Relaxed surfaces of BaZnB2O5 (C2)

Miller indices refer to the conventional cell with roughly a = 6.4 Å, b = 9.3 Å, c = 4.2 Å, beta = 98.9°. A slab's termination, or an adsorbate's site, needn't be the most stable one. Unless it was free, the lattice is the bulk crystal's, which may come from another functional.

A (001) slab (8 B, 4 Ba, 20 O and 4 Zn atoms), relaxed in r2SCAN with the first 10 atoms held:
36
Lattice="6.2815 0 0 0 9.1711 0 0 0 24.0246" pbc="T T F"
B 1.65 1.777 10.471
B 4.79 6.362 10.471
O 0.746 2.566 11.116
O 3.887 7.151 11.116
Ba 5.63 0.02 12.012
Ba 2.489 4.605 12.012
O 4.233 2.566 12.908
O 1.092 7.151 12.908
B 3.329 1.777 13.553
B 0.188 6.362 13.553
Ba 6.232 0.034 8.142
O 1.605 7.271 8.701
O 5.045 2.401 8.945
O 3.997 0.344 9.226
B 0.777 6.362 9.305
B 3.963 1.712 9.395
O 1.075 5.1 9.611
O 5.763 6.954 9.624
O 2.873 2.331 10.035
Zn 5.949 3.775 9.981
Zn 2.749 8.218 9.98
O 1.356 0.455 10.232
O 4.775 5.046 10.762
O 3.345 0.46 13.263
O 0.483 5.041 13.792
Zn 5.371 3.632 14.044
O 5.246 6.917 13.99
Zn 2.17 8.36 14.043
O 0.763 0.514 14.413
O 2.357 2.368 14.401
B 4.157 6.298 14.629
B 1.061 1.776 14.719
O 4.122 4.93 14.799
O 3.074 6.986 15.08
O 0.233 2.685 15.324
Ba 1.888 4.619 15.883

A (001) slab with H added as an adsorbate (8 B, 4 Ba, 1 H, 20 O and 4 Zn atoms, net moment 0.7 μB), relaxed in r2SCAN with the first 19 atoms held:
37
Lattice="6.2815 0 0 0 9.1711 0 0 0 24.0246" pbc="T T F"
Ba 6.232 0.034 6.892
O 1.605 7.271 7.451
O 5.045 2.401 7.695
O 3.997 0.344 7.976
B 3.963 1.712 8.145
B 0.777 6.362 8.055
O 1.075 5.1 8.361
O 5.763 6.954 8.374
Zn 5.949 3.775 8.731
Zn 2.749 8.218 8.73
O 2.873 2.331 8.785
O 1.356 0.455 8.982
B 1.65 1.777 9.221
B 4.79 6.362 9.221
O 4.775 5.046 9.512
O 0.746 2.566 9.866
O 3.887 7.151 9.866
Ba 5.63 0.02 10.762
Ba 2.489 4.605 10.762
O 0.952 7.159 11.581
O 3.157 0.416 11.742
O 4.491 2.338 11.92
B 3.368 1.656 12.236
B 0.13 6.349 12.316
O 0.487 5.07 12.625
Zn 2.248 8.188 12.6
O 5.215 6.933 12.773
O 2.377 2.314 13.027
Zn 5.399 3.671 12.972
O 3.969 4.927 13.326
B 4.103 6.289 13.335
O 0.889 0.477 13.445
B 1.187 1.863 13.571
O 3.062 7.009 13.834
H 0.154 0.23 14.026
O 0.357 2.692 14.194
Ba 1.917 4.771 14.886

A (001) slab with H added as an adsorbate (8 B, 4 Ba, 1 H, 20 O and 4 Zn atoms, net moment 1 μB), relaxed in r2SCAN with the first 19 atoms held:
37
Lattice="6.2815 0 0 0 9.1711 0 0 0 24.0246" pbc="T T F"
Ba 6.232 0.034 6.892
O 1.605 7.271 7.451
O 5.045 2.401 7.695
O 3.997 0.344 7.976
B 3.963 1.712 8.145
B 0.777 6.362 8.055
O 1.075 5.1 8.361
O 5.763 6.954 8.374
Zn 5.949 3.775 8.731
Zn 2.749 8.218 8.73
O 2.873 2.331 8.785
O 1.356 0.455 8.982
B 1.65 1.777 9.221
B 4.79 6.362 9.221
O 4.775 5.046 9.512
O 0.746 2.566 9.866
O 3.887 7.151 9.866
Ba 5.63 0.02 10.762
Ba 2.489 4.605 10.762
O 1.102 7.01 11.559
O 3.236 0.488 11.694
O 4.261 2.605 11.782
B 3.285 1.745 12.184
B 0.218 6.276 12.291
Zn 2.092 8.383 12.52
O 5.275 6.892 12.619
O 0.494 4.998 12.674
Zn 5.316 3.693 12.937
O 0.679 0.444 13.017
O 2.289 2.259 13.065
B 0.993 1.693 13.373
B 4.231 6.383 13.351
O 3.973 5.079 13.558
O 3.337 7.385 13.817
O 0.178 2.558 14.05
H 2.759 7.086 14.576
Ba 1.874 4.245 14.897

A (001) slab (8 B, 4 Ba, 20 O and 4 Zn atoms), relaxed in r2SCAN with the first 19 atoms held:
36
Lattice="6.2815 0 0 0 9.1711 0 0 0 24.0246" pbc="T T F"
Ba 6.232 0.034 6.892
O 1.605 7.271 7.451
O 5.045 2.401 7.695
O 3.997 0.344 7.976
B 3.963 1.712 8.145
B 0.777 6.362 8.055
O 1.075 5.1 8.361
O 5.763 6.954 8.374
Zn 5.949 3.775 8.731
Zn 2.749 8.218 8.73
O 2.873 2.331 8.785
O 1.356 0.455 8.982
B 1.65 1.777 9.221
B 4.79 6.362 9.221
O 4.775 5.046 9.512
O 0.746 2.566 9.866
O 3.887 7.151 9.866
Ba 5.63 0.02 10.762
Ba 2.489 4.605 10.762
O 0.86 7.025 11.483
O 3.236 0.376 11.801
O 4.256 2.508 11.798
B 3.29 1.647 12.246
B 0.043 6.215 12.207
O 0.417 4.926 12.518
Zn 2.101 8.191 12.573
O 5.098 6.734 12.661
Zn 5.342 3.532 12.979
O 0.747 0.339 13.139
O 2.326 2.194 13.139
B 4.091 6.123 13.412
B 1.052 1.597 13.472
O 2.887 6.736 13.593
O 4.231 4.852 13.929
O 0.237 2.486 14.129
Ba 1.814 4.482 14.634

A (001) slab (8 B, 4 Ba, 20 O and 4 Zn atoms), relaxed in HSE06+D4 with the first 19 atoms held:
36
Lattice="6.2815 0 0 0 9.1711 0 0 0 24.0246" pbc="T T F"
Ba 6.232 0.034 6.892
O 1.605 7.271 7.451
O 5.045 2.401 7.695
O 3.997 0.344 7.976
B 3.963 1.712 8.145
B 0.777 6.362 8.055
O 1.075 5.1 8.361
O 5.763 6.954 8.374
Zn 5.949 3.775 8.731
Zn 2.749 8.218 8.73
O 2.873 2.331 8.785
O 1.356 0.455 8.982
B 1.65 1.777 9.221
B 4.79 6.362 9.221
O 4.775 5.046 9.512
O 0.746 2.566 9.866
O 3.887 7.151 9.866
Ba 5.63 0.02 10.762
Ba 2.489 4.605 10.762
O 0.87 7.033 11.479
O 3.263 0.382 11.799
O 4.262 2.516 11.784
B 3.307 1.653 12.234
B 0.058 6.223 12.198
O 0.434 4.937 12.501
Zn 2.121 8.198 12.563
O 5.117 6.737 12.653
Zn 5.357 3.539 12.959
O 0.76 0.356 13.11
O 2.343 2.196 13.121
B 1.07 1.606 13.45
B 4.111 6.129 13.399
O 2.913 6.742 13.584
O 4.248 4.86 13.911
O 0.264 2.498 14.105
Ba 1.845 4.481 14.595

A (001) slab with H added as an adsorbate (8 B, 4 Ba, 1 H, 20 O and 4 Zn atoms, net moment 1 μB), relaxed in HSE06+D4 with the first 19 atoms held:
37
Lattice="6.2815 0 0 0 9.1711 0 0 0 24.0246" pbc="T T F"
Ba 6.232 0.034 6.892
O 1.605 7.271 7.451
O 5.045 2.401 7.695
O 3.997 0.344 7.976
B 3.963 1.712 8.145
B 0.777 6.362 8.055
O 1.075 5.1 8.361
O 5.763 6.954 8.374
Zn 5.949 3.775 8.731
Zn 2.749 8.218 8.73
O 2.873 2.331 8.785
O 1.356 0.455 8.982
B 1.65 1.777 9.221
B 4.79 6.362 9.221
O 4.775 5.046 9.512
O 0.746 2.566 9.866
O 3.887 7.151 9.866
Ba 5.63 0.02 10.762
Ba 2.489 4.605 10.762
O 0.952 7.181 11.577
O 3.191 0.412 11.744
O 4.517 2.327 11.914
B 3.396 1.652 12.226
B 0.136 6.36 12.3
O 0.499 5.084 12.589
Zn 2.263 8.191 12.593
O 5.227 6.936 12.766
Zn 5.416 3.683 12.947
O 2.405 2.314 13.001
O 3.977 4.934 13.29
B 4.119 6.289 13.319
O 0.919 0.492 13.442
B 1.219 1.875 13.548
O 3.081 7.008 13.819
H 0.197 0.254 14.034
O 0.391 2.709 14.158
Ba 1.935 4.794 14.879
